Relaxed point defects in Ni2P2O7 (P21/c)

Each is one defect in a periodic cell, named by the atoms that it adds and removes. Nearby atoms may have rearranged, and its site needn't be the most stable one. Unless it was free, the lattice is the bulk crystal's, which may come from another functional.

One Ni vacancy (Ni23O84P24, net moment 2 μB), relaxed in r2SCAN+U:
131
Lattice="-3.8006 9.9023 -5.1686 0 -19.8045 0 1.7815 -19.8045 20.6653" pbc="T T T"
O -3.608 -7.652 -3.828
O -3.394 2.009 -3.793
P -3.398 -3.82 -3.402
P -3.398 6.031 -3.401
O -2.432 -13.153 -2.399
O -2.457 -3.183 -2.384
O -2.889 -10.51 -2.056
Ni -2.367 1.544 -2.145
O -2.937 -0.425 -1.92
O -1.239 -5.409 -0.669
O -1.2 -15.291 -0.642
Ni -1.754 -13.308 -0.422
Ni -1.75 -3.407 -0.416
O -1.718 1.71 -0.2
O -1.658 -8.095 -0.109
O 0.001 -9.907 0.023
O -2.793 -11.666 0.175
O -2.786 -1.774 0.2
Ni -2.709 -6.518 0.346
Ni -2.732 3.386 0.416
O -3.277 -14.437 0.643
O -3.292 -4.529 0.636
P -0.723 -18.639 0.846
P -0.722 -8.776 0.838
O -0.664 -12.782 1.218
O -0.673 -2.931 1.239
O -1.511 0.449 1.947
O -1.472 -9.486 1.972
Ni -2.052 -11.467 2.133
Ni -2.078 -1.55 2.164
O -2.102 -16.561 2.411
O -2.031 -6.731 2.387
O -0.419 -14.789 2.561
O -0.373 -4.955 2.579
Ni -3.038 -8.382 2.965
Ni -3.059 1.559 3.007
P -1.145 -15.887 3.385
P -1.098 -6.07 3.395
O -1.012 -11.936 3.824
O -1.038 -2.045 3.831
O 0.003 -6.978 3.927
O -0.063 -16.772 3.969
P 0.107 -20.934 4.275
P 0.075 -11.015 4.362
O -1.927 -15.21 4.516
O -1.885 -5.385 4.514
Ni -2.424 -3.417 4.742
Ni -2.453 -13.258 4.75
O -2.341 -18.009 4.949
O -0.602 -19.724 4.983
O -2.355 -8.148 4.961
O -0.671 -9.914 5.18
P -1.367 -18.713 5.897
P -1.422 -8.8 5.977
O -1.35 -22.737 6.4
O -1.366 -12.812 6.397
O -0.302 -17.792 6.482
O -0.335 -7.878 6.512
P -0.265 -23.66 6.931
P -0.278 -13.744 6.922
O -2.142 -19.435 6.994
O -2.211 -9.479 7.095
O -2.688 -16.644 7.558
O -2.701 -6.737 7.562
O -1.036 -14.853 7.717
O -1.017 -4.97 7.726
O 0.679 -23.009 7.938
O 0.663 -13.09 7.93
O 0.274 -20.306 8.28
O 0.193 -10.326 8.402
P -1.76 -15.955 8.558
P -1.761 -6.064 8.558
O -1.689 -21.781 8.986
O -1.7 -11.926 8.988
O -0.663 -16.865 9.089
O -0.675 -6.979 9.105
P -0.56 -20.868 9.433
P -0.599 -11.017 9.513
O -1.193 -19.555 9.989
O -1.324 -9.901 10.335
O 0.316 -21.499 10.515
O 0.328 -11.699 10.512
Ni 0.396 -26.31 10.763
Ni 0.389 -16.429 10.76
O -0.161 -24.332 10.999
O -0.163 -14.469 11.042
P -2.018 -18.749 11.066
P -2.075 -8.798 11.147
O -2.045 -22.748 11.566
O -2.05 -12.881 11.607
O -0.987 -27.683 11.685
O -0.987 -17.803 11.677
P -0.947 -23.646 12.113
P -0.926 -13.751 12.154
Ni 1.069 -31.243 12.466
Ni 1.029 -21.338 12.505
O -1.671 -24.749 12.95
O -0.005 -22.969 13.104
O -1.55 -14.785 13.141
O 0.029 -13.012 13.091
Ni 0.062 -28.135 13.367
Ni 0.044 -18.25 13.357
O -0.46 -30.083 13.596
O -0.46 -20.217 13.613
O -1.33 -26.788 14.275
O -1.361 -16.922 14.278
P -1.274 -20.907 14.711
P -1.256 -10.952 14.716
O 1.246 -25.174 14.832
O 1.252 -15.266 14.832
Ni 0.706 -33.098 15.052
Ni 0.701 -23.22 15.09
O 0.785 -18.037 15.313
O 0.729 -27.96 15.368
O -1.872 -29.611 15.596
O -0.339 -31.501 15.68
O -0.327 -21.58 15.706
Ni -0.274 -16.418 15.921
Ni -0.331 -26.358 16.023
O -0.85 -14.466 16.14
O -0.843 -24.336 16.161
O 1.192 -29.577 17.252
O 0.938 -19.388 17.429
Ni 0.367 -31.3 17.655
Ni 0.374 -21.353 17.669
O 0.533 -26.425 17.785
O 0.452 -16.626 17.897
P 1.383 -35.77 18.911
P 1.38 -25.876 18.883
O 1.458 -31.737 19.319
O 1.41 -21.72 19.356
